Relaxed structures from a DFT study of Ir on W's site in free-standing monolayer 2H-WSe2

They can include metastable forms and reference structures, such as a clean host or a free molecule. Learned potentials proposed many of the starting structures, and made any amorphous part.

A slab (IrSe72W35, charge +1), relaxed in r2SCAN+rVV10:
108
Lattice="19.7951 0 0 -9.8975 17.143 0 0 0 19" pbc="T T F"
Se -8.129 16.123 7.618
Se 8.128 16.123 7.618
Se 8.24 10.444 7.722
Se 11.555 10.444 7.722
Se -4.937 10.457 7.74
Se 4.937 10.457 7.74
Se -6.556 13.288 7.696
Se -3.281 13.327 7.738
Se 3.281 13.326 7.738
Se 6.556 13.287 7.696
Se 9.898 13.293 7.683
Se -4.916 16.189 7.737
Se 4.916 16.189 7.737
Se 3.231 1.935 7.824
Se 6.579 1.914 7.775
Se 9.898 1.909 7.771
Se 13.216 1.914 7.775
Se 16.565 1.934 7.824
Se 4.937 4.749 7.785
Se 14.859 4.749 7.785
Se -1.633 4.766 7.83
Se 1.634 4.766 7.83
Se 8.243 4.751 7.771
Se 11.553 4.751 7.771
Se -3.293 7.615 7.768
Se 0 7.621 7.781
Se 3.294 7.616 7.768
Se 6.593 7.597 7.755
Se 9.898 7.595 7.75
Se 13.203 7.597 7.755
Se -1.644 10.472 7.754
Se 1.644 10.472 7.754
Se 0 13.336 7.751
Se -1.644 16.199 7.76
Se 1.644 16.199 7.76
Se 0 1.852 7.974
Ir 9.897 16.777 9.138
W -8.212 14.261 9.329
W 8.212 14.26 9.329
W 6.598 0.002 9.426
W 9.898 0.003 9.431
W 13.197 0.002 9.426
W 8.243 2.851 9.439
W 11.553 2.851 9.439
W 6.596 5.707 9.437
W 9.898 5.704 9.43
W 13.2 5.707 9.437
W -1.651 8.584 9.436
W 1.652 8.584 9.436
W 4.953 8.569 9.421
W 8.248 8.559 9.409
W 11.548 8.559 9.409
W 14.842 8.569 9.421
W -3.299 11.428 9.41
W 0 11.435 9.42
W 3.299 11.428 9.41
W 6.599 11.414 9.389
W 9.898 11.408 9.37
W 13.196 11.415 9.389
W -4.945 14.27 9.391
W -1.648 14.287 9.417
W 1.649 14.286 9.417
W 4.945 14.269 9.391
W -6.584 17.109 9.401
W 6.584 17.108 9.401
W 4.933 2.849 9.459
W 14.863 2.848 9.459
W -3.307 5.734 9.453
W 3.308 5.734 9.453
W 0 5.753 9.488
W -1.623 2.92 9.57
W 1.624 2.921 9.571
Se -6.611 13.328 11.045
Se 6.611 13.327 11.045
Se 9.897 13.338 10.995
Se -8.29 16.204 10.956
Se 8.289 16.203 10.956
Se 3.281 1.866 11.13
Se 6.595 1.893 11.109
Se 9.898 1.901 11.104
Se 13.2 1.893 11.109
Se 16.515 1.865 11.13
Se 4.953 4.761 11.117
Se 8.25 4.759 11.102
Se 11.546 4.759 11.102
Se 14.843 4.761 11.117
Se -3.311 7.648 11.105
Se 3.312 7.648 11.105
Se 6.605 7.623 11.09
Se 9.898 7.619 11.082
Se 13.191 7.623 11.09
Se 0 7.672 11.123
Se -4.958 10.483 11.073
Se -1.655 10.495 11.09
Se 1.655 10.495 11.089
Se 4.959 10.483 11.073
Se 8.256 10.477 11.057
Se 11.539 10.478 11.057
Se -3.305 13.331 11.073
Se 0 13.338 11.085
Se 3.305 13.331 11.073
Se -4.946 16.161 11.072
Se -1.651 16.185 11.091
Se 1.651 16.185 11.091
Se 4.946 16.16 11.072
Se -1.672 4.856 11.165
Se 1.674 4.856 11.165
Se 0.001 2.209 11.382

A slab (IrSe72W35, charge +2, net moment 1 μB), relaxed in HSE06:
108
Lattice="19.7233 0 0 -9.8616 17.0809 0 0 0 19" pbc="T T F"
Se 3.274 1.899 7.841
Se 6.567 1.898 7.839
Se 9.862 1.897 7.834
Se 13.156 1.898 7.839
Se 16.449 1.899 7.841
Se 0 2.005 7.818
Se 4.93 4.746 7.833
Se 8.217 4.737 7.836
Se 11.506 4.737 7.836
Se 14.793 4.746 7.833
Se -1.648 4.794 7.831
Se 1.649 4.794 7.831
Se -3.291 7.605 7.836
Se 0 7.62 7.833
Se 3.291 7.605 7.836
Se 6.573 7.581 7.834
Se 9.862 7.576 7.835
Se 13.151 7.581 7.834
Se -4.933 10.436 7.836
Se 4.934 10.436 7.836
Se 8.211 10.411 7.836
Se 11.512 10.411 7.836
Se -1.645 10.451 7.836
Se 1.645 10.451 7.836
Se 9.862 13.226 7.828
Se -6.56 13.268 7.809
Se -3.291 13.29 7.842
Se 0 13.294 7.835
Se 3.291 13.29 7.842
Se 6.56 13.269 7.809
Se -4.942 16.125 7.825
Se -1.649 16.138 7.839
Se 1.649 16.138 7.839
Se 4.942 16.125 7.825
Se -8.289 16.124 7.921
Se 8.289 16.125 7.921
W 9.862 0.006 9.5
Ir 0 0.221 9.5
W 8.217 2.841 9.5
W 11.506 2.841 9.5
W -1.63 2.902 9.5
W 1.63 2.902 9.5
W 4.92 2.852 9.5
W 14.803 2.852 9.5
W -3.296 5.707 9.5
W 0 5.728 9.5
W 3.296 5.707 9.5
W 6.572 5.686 9.5
W 9.862 5.683 9.5
W 13.152 5.686 9.5
W 4.937 8.539 9.5
W 8.215 8.521 9.5
W 11.508 8.521 9.5
W 14.787 8.539 9.5
W -1.645 8.555 9.5
W 1.646 8.555 9.5
W 9.862 11.347 9.5
W -3.292 11.389 9.5
W 0 11.398 9.5
W 3.293 11.389 9.5
W 6.577 11.386 9.5
W 13.147 11.386 9.5
W 8.206 14.125 9.5
W 11.517 14.124 9.5
W -4.95 14.237 9.5
W -1.644 14.241 9.5
W 1.644 14.241 9.5
W 4.95 14.237 9.5
W -6.562 17.073 9.5
W -3.306 17.079 9.5
W 3.306 17.079 9.5
W 6.563 17.073 9.5
Se -8.289 16.125 11.079
Se 8.29 16.125 11.079
Se 3.274 1.899 11.159
Se 6.567 1.898 11.161
Se 9.862 1.897 11.166
Se 13.156 1.898 11.161
Se 16.449 1.899 11.159
Se 0 2.005 11.182
Se 4.93 4.746 11.167
Se 8.217 4.737 11.164
Se 11.506 4.737 11.164
Se 14.793 4.746 11.167
Se -1.648 4.794 11.169
Se 1.649 4.794 11.169
Se -3.291 7.605 11.164
Se 0 7.62 11.167
Se 3.291 7.605 11.164
Se 6.573 7.581 11.166
Se 9.862 7.576 11.165
Se 13.151 7.581 11.166
Se -4.933 10.436 11.164
Se 4.933 10.436 11.164
Se 8.211 10.411 11.164
Se 11.512 10.411 11.164
Se -1.645 10.451 11.164
Se 1.645 10.451 11.164
Se 9.862 13.226 11.172
Se -6.56 13.268 11.191
Se -3.291 13.29 11.158
Se 0 13.294 11.165
Se 3.291 13.29 11.158
Se 6.56 13.268 11.191
Se -4.942 16.125 11.175
Se -1.649 16.138 11.161
Se 1.649 16.138 11.161
Se 4.942 16.125 11.175

A slab (IrSe72W35, charge +1), relaxed in HSE06:
108
Lattice="19.7233 0 0 -9.8616 17.0809 0 0 0 19" pbc="T T F"
Se 3.261 1.896 7.845
Se 6.559 1.893 7.841
Se 9.862 1.891 7.835
Se 13.165 1.893 7.842
Se 16.462 1.895 7.846
Se 0 2.061 7.791
Se 4.925 4.743 7.832
Se 8.215 4.729 7.837
Se 11.509 4.729 7.838
Se 14.798 4.742 7.833
Se -1.651 4.811 7.833
Se 1.651 4.811 7.832
Se -3.291 7.613 7.835
Se 0 7.632 7.831
Se 3.291 7.614 7.835
Se 6.569 7.573 7.835
Se 9.862 7.564 7.834
Se 13.154 7.573 7.835
Se -4.936 10.438 7.834
Se 4.936 10.438 7.834
Se 8.205 10.393 7.839
Se 11.518 10.393 7.839
Se -1.647 10.459 7.836
Se 1.647 10.459 7.837
Se 9.861 13.168 7.806
Se -6.585 13.271 7.815
Se -3.302 13.293 7.845
Se 0 13.299 7.836
Se 3.303 13.293 7.845
Se 6.585 13.271 7.816
Se -4.964 16.126 7.827
Se -1.656 16.137 7.842
Se 1.657 16.137 7.842
Se 4.964 16.126 7.828
Se -8.348 16.123 7.948
Se 8.348 16.122 7.948
W 9.862 0.002 9.5
Ir 0 0.331 9.5
W 8.214 2.834 9.499
W 11.509 2.834 9.5
W -1.62 2.919 9.5
W 1.62 2.919 9.499
W 4.911 2.851 9.499
W 14.812 2.851 9.5
W -3.298 5.717 9.5
W 0 5.746 9.499
W 3.299 5.717 9.499
W 6.567 5.678 9.499
W 9.862 5.674 9.499
W 13.157 5.678 9.5
W 4.935 8.543 9.499
W 8.215 8.503 9.5
W 11.509 8.503 9.5
W 14.788 8.543 9.499
W -1.645 8.563 9.499
W 1.645 8.563 9.499
W 9.862 11.321 9.5
W -6.572 11.381 9.5
W -3.298 11.39 9.499
W 0 11.405 9.499
W 3.298 11.39 9.5
W 6.572 11.381 9.5
W 8.27 14.083 9.501
W 11.454 14.083 9.5
W -4.964 14.241 9.5
W -1.648 14.24 9.5
W 1.648 14.24 9.5
W 4.964 14.24 9.501
W -6.588 17.067 9.5
W -3.319 17.075 9.499
W 3.319 17.075 9.501
W 6.588 17.067 9.501
Se -8.348 16.123 11.052
Se 8.348 16.123 11.053
Se 3.261 1.896 11.154
Se 6.558 1.894 11.157
Se 9.861 1.891 11.164
Se 13.165 1.894 11.159
Se 16.462 1.896 11.155
Se 0 2.061 11.209
Se 4.925 4.743 11.166
Se 8.215 4.729 11.161
Se 11.509 4.73 11.161
Se 14.798 4.743 11.167
Se -1.651 4.812 11.166
Se 1.651 4.811 11.166
Se -3.291 7.614 11.163
Se 0 7.632 11.167
Se 3.291 7.613 11.163
Se 6.569 7.573 11.163
Se 9.862 7.564 11.165
Se 13.155 7.573 11.163
Se -4.935 10.438 11.165
Se 4.935 10.437 11.165
Se 8.205 10.392 11.161
Se 11.518 10.392 11.161
Se -1.647 10.459 11.162
Se 1.646 10.458 11.162
Se 9.862 13.168 11.195
Se -6.584 13.271 11.185
Se -3.302 13.293 11.154
Se 0 13.299 11.164
Se 3.302 13.293 11.155
Se 6.585 13.271 11.185
Se -4.964 16.126 11.172
Se -1.657 16.137 11.158
Se 1.656 16.137 11.158
Se 4.964 16.126 11.174

A slab (IrSe72W35, charge +1, net moment 2 μB), relaxed in HSE06:
108
Lattice="19.7233 0 0 -9.8616 17.0809 0 0 0 19" pbc="T T F"
Se 3.271 1.888 7.844
Se 6.567 1.894 7.837
Se 9.854 1.897 7.835
Se 13.135 1.899 7.838
Se 16.412 1.922 7.835
Se 4.924 4.74 7.837
Se 8.211 4.74 7.836
Se 11.497 4.743 7.836
Se -1.652 4.792 7.815
Se 1.639 4.767 7.829
Se 14.78 4.757 7.836
Se -3.291 7.601 7.835
Se 0.002 7.606 7.838
Se 3.289 7.597 7.837
Se 6.57 7.585 7.835
Se 9.856 7.584 7.836
Se 13.145 7.589 7.834
Se -4.924 10.43 7.835
Se -1.637 10.442 7.835
Se 1.649 10.445 7.835
Se 4.936 10.44 7.838
Se 8.213 10.426 7.838
Se 11.51 10.421 7.836
Se -6.537 13.254 7.815
Se -3.273 13.279 7.837
Se 0.009 13.287 7.835
Se 3.296 13.29 7.844
Se 6.572 13.288 7.815
Se 9.87 13.252 7.835
Se -4.914 16.116 7.829
Se -1.638 16.13 7.836
Se 1.648 16.135 7.838
Se 4.932 16.128 7.815
Se -0.036 1.948 7.864
Se -8.192 16.076 7.864
Se 8.313 16.187 7.951
W 9.863 0.002 9.499
W 16.37 0.032 9.501
Ir 0.178 0.103 9.5
W 4.92 2.84 9.499
W 8.21 2.843 9.499
W 11.493 2.846 9.499
W 1.629 2.885 9.499
W 14.773 2.86 9.5
W 18.012 2.933 9.5
W -3.292 5.707 9.499
W -0.006 5.708 9.499
W 3.283 5.697 9.499
W 6.567 5.689 9.499
W 9.854 5.689 9.499
W 13.139 5.697 9.499
W -1.646 8.548 9.499
W 1.648 8.549 9.499
W 4.934 8.54 9.499
W 8.212 8.53 9.499
W 11.503 8.53 9.499
W 14.788 8.538 9.499
W -6.565 11.376 9.499
W -3.282 11.381 9.499
W 0.006 11.391 9.499
W 3.293 11.387 9.499
W 6.577 11.397 9.5
W 9.864 11.364 9.5
W 11.546 14.132 9.5
W -4.921 14.222 9.499
W -1.634 14.233 9.499
W 1.647 14.239 9.499
W 4.951 14.245 9.5
W 8.213 14.161 9.5
W -6.548 17.049 9.499
W -3.286 17.075 9.499
W 3.297 17.078 9.5
Se 8.313 16.187 11.05
Se -0.036 1.949 11.136
Se -8.192 16.075 11.135
Se 3.271 1.888 11.155
Se 6.567 1.894 11.16
Se 9.854 1.897 11.163
Se 13.135 1.899 11.161
Se 16.412 1.922 11.165
Se 4.924 4.739 11.161
Se 8.211 4.74 11.161
Se 11.496 4.744 11.162
Se -1.652 4.793 11.184
Se 1.639 4.767 11.169
Se 14.78 4.757 11.163
Se -3.291 7.601 11.163
Se 0.001 7.607 11.161
Se 3.289 7.596 11.162
Se 6.57 7.585 11.163
Se 9.856 7.584 11.162
Se 13.145 7.589 11.164
Se -4.924 10.43 11.163
Se -1.638 10.442 11.163
Se 1.649 10.444 11.163
Se 4.936 10.439 11.161
Se 8.213 10.425 11.161
Se 11.51 10.421 11.162
Se -6.537 13.254 11.184
Se -3.273 13.278 11.16
Se 0.008 13.287 11.163
Se 3.295 13.29 11.155
Se 6.572 13.288 11.185
Se 9.871 13.252 11.165
Se -4.913 16.116 11.169
Se -1.638 16.13 11.161
Se 1.647 16.135 11.161
Se 4.932 16.128 11.185

A slab (IrSe72W35, charge +1), relaxed in HSE06:
108
Lattice="19.7233 0 0 -9.8616 17.0809 0 0 0 19" pbc="T T F"
Se 3.272 1.889 7.844
Se 6.567 1.894 7.838
Se 9.854 1.897 7.836
Se 13.135 1.899 7.839
Se 16.413 1.922 7.835
Se 4.924 4.74 7.838
Se 8.211 4.741 7.838
Se 11.497 4.744 7.837
Se -1.651 4.793 7.816
Se 1.639 4.768 7.83
Se 14.78 4.757 7.837
Se -3.291 7.601 7.836
Se 0.002 7.607 7.839
Se 3.289 7.597 7.838
Se 6.57 7.585 7.836
Se 9.857 7.585 7.837
Se 13.145 7.589 7.835
Se -4.924 10.43 7.836
Se -1.638 10.442 7.836
Se 1.649 10.444 7.836
Se 4.936 10.439 7.838
Se 8.212 10.426 7.839
Se 11.51 10.422 7.837
Se -6.537 13.254 7.816
Se -3.273 13.279 7.839
Se 0.008 13.287 7.836
Se 3.295 13.29 7.844
Se 6.57 13.287 7.814
Se 9.871 13.253 7.835
Se -4.913 16.117 7.83
Se -1.638 16.131 7.838
Se 1.647 16.135 7.838
Se 4.931 16.127 7.814
Se -0.035 1.949 7.864
Se -8.191 16.076 7.864
Se 8.314 16.187 7.953
W 9.863 0.003 9.5
W 16.367 0.03 9.5
Ir 0.18 0.104 9.5
W 4.921 2.841 9.5
W 8.211 2.843 9.5
W 11.494 2.846 9.5
W 1.632 2.886 9.5
W 14.774 2.86 9.5
W 18.013 2.933 9.5
W -3.292 5.707 9.5
W -0.005 5.708 9.5
W 3.284 5.697 9.5
W 6.568 5.689 9.5
W 9.855 5.689 9.5
W 13.14 5.697 9.5
W -1.645 8.548 9.5
W 1.648 8.549 9.5
W 4.934 8.54 9.5
W 8.212 8.53 9.5
W 11.504 8.531 9.5
W 14.788 8.538 9.5
W -6.565 11.377 9.5
W -3.281 11.382 9.5
W 0.006 11.391 9.5
W 3.293 11.387 9.5
W 6.576 11.397 9.5
W 9.863 11.364 9.5
W 11.546 14.133 9.5
W -4.921 14.222 9.5
W -1.634 14.233 9.5
W 1.646 14.239 9.5
W 4.951 14.245 9.5
W 8.21 14.159 9.5
W -6.546 17.05 9.5
W -3.286 17.076 9.5
W 3.297 17.077 9.5
Se 8.314 16.187 11.047
Se -0.035 1.949 11.136
Se -8.191 16.076 11.136
Se 3.272 1.889 11.156
Se 6.567 1.894 11.162
Se 9.854 1.897 11.164
Se 13.135 1.899 11.162
Se 16.413 1.922 11.165
Se 4.924 4.74 11.162
Se 8.211 4.741 11.163
Se 11.497 4.744 11.163
Se -1.651 4.792 11.184
Se 1.639 4.768 11.17
Se 14.781 4.756 11.163
Se -3.291 7.601 11.164
Se 0.002 7.607 11.162
Se 3.289 7.597 11.163
Se 6.57 7.585 11.164
Se 9.857 7.585 11.163
Se 13.145 7.589 11.165
Se -4.924 10.43 11.164
Se -1.638 10.442 11.164
Se 1.649 10.444 11.164
Se 4.936 10.439 11.162
Se 8.212 10.426 11.162
Se 11.51 10.422 11.163
Se -6.537 13.254 11.184
Se -3.273 13.279 11.162
Se 0.008 13.287 11.164
Se 3.295 13.29 11.156
Se 6.57 13.287 11.186
Se 9.871 13.253 11.165
Se -4.913 16.117 11.17
Se -1.638 16.131 11.163
Se 1.647 16.135 11.162
Se 4.931 16.127 11.186

A slab (IrSe72W35, net moment 1 μB), relaxed in HSE06:
108
Lattice="19.7233 0 0 -9.8616 17.0809 0 0 0 19" pbc="T T F"
Se 3.273 1.904 7.848
Se 6.569 1.891 7.842
Se 9.864 1.892 7.835
Se 13.16 1.893 7.844
Se 16.452 1.892 7.846
Se 0.006 2.056 7.788
Se 4.93 4.744 7.835
Se 8.217 4.734 7.838
Se 11.509 4.734 7.838
Se 14.797 4.743 7.836
Se -1.65 4.796 7.838
Se 1.649 4.804 7.832
Se -3.291 7.61 7.837
Se -0.001 7.624 7.833
Se 3.29 7.608 7.836
Se 6.571 7.579 7.835
Se 9.863 7.573 7.834
Se 13.154 7.58 7.836
Se -4.935 10.442 7.834
Se 4.931 10.435 7.833
Se 8.207 10.406 7.838
Se 11.518 10.408 7.838
Se -1.646 10.452 7.836
Se 1.644 10.451 7.835
Se 9.861 13.196 7.809
Se -6.583 13.287 7.816
Se -3.297 13.289 7.845
Se -0.001 13.291 7.834
Se 3.294 13.287 7.844
Se 6.57 13.269 7.81
Se -4.932 16.117 7.804
Se -1.646 16.133 7.839
Se 1.65 16.132 7.838
Se 4.94 16.12 7.821
Se 8.305 16.119 7.941
Se -8.353 16.178 7.976
W 9.865 0 9.498
Ir -0.088 0.312 9.5
W 8.22 2.837 9.499
W 11.508 2.838 9.499
W 14.807 2.85 9.5
W -1.635 2.905 9.501
W 1.647 2.923 9.5
W 4.925 2.851 9.499
W -3.298 5.715 9.501
W 0.002 5.737 9.501
W 3.296 5.714 9.499
W 6.571 5.685 9.498
W 9.863 5.681 9.498
W 13.155 5.684 9.499
W -4.935 8.546 9.499
W 4.934 8.543 9.498
W 8.215 8.513 9.497
W 11.509 8.515 9.498
W -1.646 8.559 9.5
W 1.644 8.558 9.499
W 9.862 11.34 9.497
W -6.569 11.394 9.497
W -3.294 11.387 9.498
W -0.001 11.399 9.498
W 3.292 11.384 9.498
W 6.564 11.385 9.497
W 8.244 14.082 9.497
W 11.462 14.108 9.497
W -4.953 14.246 9.498
W -1.642 14.236 9.498
W 1.643 14.236 9.498
W 4.95 14.236 9.498
W -6.506 17.07 9.499
W -3.304 17.065 9.498
W 3.304 17.068 9.499
W 6.548 17.062 9.499
Se -8.352 16.176 11.021
Se 8.306 16.118 11.057
Se 3.274 1.903 11.151
Se 6.57 1.89 11.155
Se 9.864 1.892 11.162
Se 13.159 1.892 11.155
Se 16.451 1.891 11.155
Se 0.007 2.054 11.212
Se 4.931 4.744 11.163
Se 8.217 4.734 11.159
Se 11.508 4.735 11.16
Se 14.796 4.744 11.165
Se -1.65 4.796 11.163
Se 1.65 4.804 11.168
Se -3.292 7.611 11.162
Se -0.001 7.625 11.166
Se 3.291 7.609 11.161
Se 6.571 7.58 11.161
Se 9.862 7.574 11.161
Se 13.153 7.581 11.161
Se -4.936 10.443 11.162
Se 4.932 10.436 11.162
Se 8.207 10.406 11.156
Se 11.517 10.408 11.156
Se -1.646 10.454 11.162
Se 1.644 10.452 11.161
Se 9.862 13.195 11.185
Se -6.584 13.287 11.179
Se -3.298 13.289 11.151
Se -0.001 13.292 11.163
Se 3.294 13.287 11.152
Se 6.57 13.268 11.185
Se -4.932 16.116 11.192
Se -1.647 16.132 11.157
Se 1.649 16.131 11.159
Se 4.94 16.118 11.176

A slab (IrSe72W35, net moment 1 μB), relaxed in HSE06:
108
Lattice="19.7233 0 0 -9.8616 17.0809 0 0 0 19" pbc="T T F"
Se 0.047 2.163 7.592
Se 16.477 1.829 7.842
Se 3.334 1.891 7.804
Se 6.601 1.894 7.84
Se 9.88 1.893 7.848
Se 13.167 1.877 7.846
Se 8.237 4.748 7.848
Se 14.804 4.728 7.841
Se -1.651 4.813 7.783
Se 1.683 4.849 7.764
Se 4.956 4.768 7.828
Se -3.297 7.613 7.842
Se -0.001 7.637 7.825
Se 3.3 7.624 7.84
Se 11.519 4.74 7.85
Se 6.589 7.604 7.862
Se 9.87 7.597 7.871
Se 13.148 7.594 7.86
Se 4.926 10.435 7.88
Se 8.222 10.442 7.899
Se -4.949 10.453 7.873
Se -1.657 10.456 7.856
Se 1.638 10.452 7.859
Se 11.491 10.451 7.896
Se 6.549 13.246 7.914
Se -6.615 13.31 7.901
Se -3.307 13.29 7.876
Se -0.011 13.286 7.864
Se 3.275 13.272 7.88
Se -4.923 16.113 7.853
Se -1.643 16.129 7.856
Se 1.642 16.118 7.86
Se 4.924 16.089 7.905
Se 9.835 13.302 7.969
Se 8.193 16.061 7.97
Se -8.303 16.244 8.039
W -1.591 2.888 9.381
W 1.691 2.934 9.364
W 3.373 0.03 9.539
W 6.578 0 9.516
W 9.864 -0.001 9.515
W 8.236 2.847 9.506
W 11.528 2.839 9.51
W 14.824 2.819 9.496
W 4.952 2.866 9.482
W -3.278 5.705 9.489
W 0.012 5.72 9.452
W 3.303 5.722 9.486
W 6.589 5.697 9.507
W 9.876 5.687 9.517
W 13.165 5.684 9.509
W -4.932 8.541 9.521
W 1.643 8.549 9.507
W 4.93 8.534 9.527
W 8.223 8.533 9.541
W 11.513 8.534 9.537
W -1.648 8.551 9.505
W -3.294 11.389 9.53
W -0.012 11.389 9.524
W 3.271 11.377 9.54
W -4.943 14.24 9.548
W -1.65 14.238 9.526
W 1.629 14.227 9.532
W 3.274 17.076 9.527
W 6.556 11.351 9.566
W 9.853 11.371 9.581
W 13.143 11.393 9.552
W -8.201 14.246 9.61
W 4.899 14.19 9.569
W 8.117 14.183 9.64
W 6.579 17.007 9.575
Ir 9.686 16.587 9.807
Se 0.049 1.774 10.899
Se 16.532 1.917 11.126
Se 3.27 1.961 11.118
Se -1.609 4.73 11.107
Se 1.641 4.747 11.113
Se 6.579 1.913 11.161
Se 9.876 1.901 11.171
Se 13.178 1.901 11.174
Se 8.229 4.739 11.171
Se 11.525 4.734 11.172
Se 14.822 4.725 11.154
Se 4.936 4.753 11.155
Se -3.278 7.584 11.169
Se -0.002 7.583 11.153
Se 3.278 7.586 11.174
Se 6.574 7.574 11.188
Se 9.873 7.572 11.192
Se 13.164 7.572 11.184
Se -4.927 10.429 11.195
Se -1.649 10.432 11.184
Se 1.622 10.425 11.188
Se 4.899 10.402 11.209
Se 8.209 10.404 11.227
Se 11.516 10.417 11.217
Se -6.557 13.271 11.236
Se -3.287 13.285 11.193
Se -0.018 13.282 11.191
Se 3.241 13.262 11.215
Se -4.894 16.14 11.217
Se -1.64 16.141 11.18
Se 1.628 16.131 11.188
Se 4.873 16.115 11.208
Se 6.486 13.197 11.268
Se 9.852 13.254 11.258
Se -8.136 16.134 11.269
Se 8.003 15.994 11.408

A slab (IrSe72W35, net moment 3 μB), relaxed in HSE06:
108
Lattice="19.7233 0 0 -9.8616 17.0809 0 0 0 19" pbc="T T F"
Se 9.862 1.896 7.839
Se 13.147 1.895 7.828
Se 16.442 1.894 7.82
Se 0.037 2.005 7.792
Se 4.941 4.747 7.843
Se 8.223 4.742 7.843
Se 11.508 4.743 7.838
Se 14.794 4.747 7.827
Se -1.647 4.787 7.81
Se 1.659 4.798 7.813
Se -3.291 7.606 7.834
Se 0 7.613 7.832
Se 3.293 7.603 7.836
Se 6.58 7.588 7.841
Se 9.866 7.588 7.843
Se 13.15 7.592 7.839
Se -4.934 10.444 7.846
Se -1.649 10.448 7.838
Se 1.637 10.442 7.835
Se 4.924 10.427 7.836
Se 8.221 10.428 7.843
Se 6.536 13.245 7.813
Se -0.011 13.285 7.838
Se 3.269 13.275 7.833
Se 8.143 16.046 7.792
Se -4.937 16.126 7.85
Se -1.65 16.131 7.846
Se 1.629 16.128 7.834
Se 4.893 16.113 7.81
Se 3.308 1.891 7.857
Se 6.582 1.894 7.851
Se 11.512 10.434 7.851
Se -6.573 13.293 7.85
Se -3.297 13.29 7.857
Se 9.878 13.271 7.857
Se -8.315 16.188 8.006
Ir 19.368 0.205 9.39
W 3.35 0.011 9.549
W 9.86 0 9.502
W 8.227 2.846 9.506
W 11.511 2.843 9.496
W 14.797 2.844 9.481
W -1.619 2.898 9.463
W 1.699 2.928 9.487
W 4.945 2.854 9.511
W -3.286 5.703 9.489
W 0 5.713 9.487
W 3.293 5.71 9.499
W 6.581 5.695 9.504
W 9.867 5.691 9.503
W 13.155 5.691 9.496
W -4.932 8.541 9.502
W 1.645 8.549 9.498
W 4.933 8.539 9.502
W 8.22 8.534 9.505
W 11.511 8.533 9.506
W -1.646 8.55 9.497
W -6.568 11.389 9.515
W -3.288 11.385 9.508
W -0.004 11.39 9.501
W 3.281 11.381 9.498
W 6.563 11.374 9.499
W 9.862 11.372 9.511
W 8.176 14.145 9.487
W -4.937 14.238 9.526
W -1.643 14.236 9.508
W 1.634 14.231 9.497
W 4.914 14.224 9.488
W 11.527 14.174 9.549
W 6.542 17.034 9.463
W -3.286 17.074 9.515
W 3.28 17.075 9.489
Se 0.036 1.936 11.105
Se 13.162 1.894 11.15
Se 16.459 1.885 11.116
Se 14.802 4.735 11.149
Se 8.202 16.082 11.105
Se 3.294 1.924 11.174
Se 6.587 1.9 11.171
Se 9.872 1.897 11.164
Se 8.225 4.744 11.166
Se 11.514 4.739 11.159
Se -1.641 4.758 11.151
Se 1.645 4.79 11.169
Se 4.937 4.756 11.167
Se -3.286 7.592 11.158
Se -0.002 7.602 11.156
Se 3.289 7.601 11.163
Se 6.577 7.59 11.167
Se 9.866 7.585 11.166
Se 13.155 7.582 11.164
Se -4.927 10.432 11.171
Se -1.643 10.439 11.166
Se 1.64 10.44 11.163
Se 4.923 10.432 11.164
Se 8.211 10.427 11.167
Se 11.51 10.426 11.172
Se -6.553 13.266 11.208
Se -3.281 13.282 11.172
Se -0.001 13.284 11.167
Se 3.277 13.281 11.156
Se 6.536 13.262 11.169
Se 9.842 13.266 11.174
Se -8.197 16.12 11.183
Se -4.904 16.123 11.208
Se -1.636 16.132 11.171
Se 1.643 16.13 11.159
Se 4.92 16.123 11.151
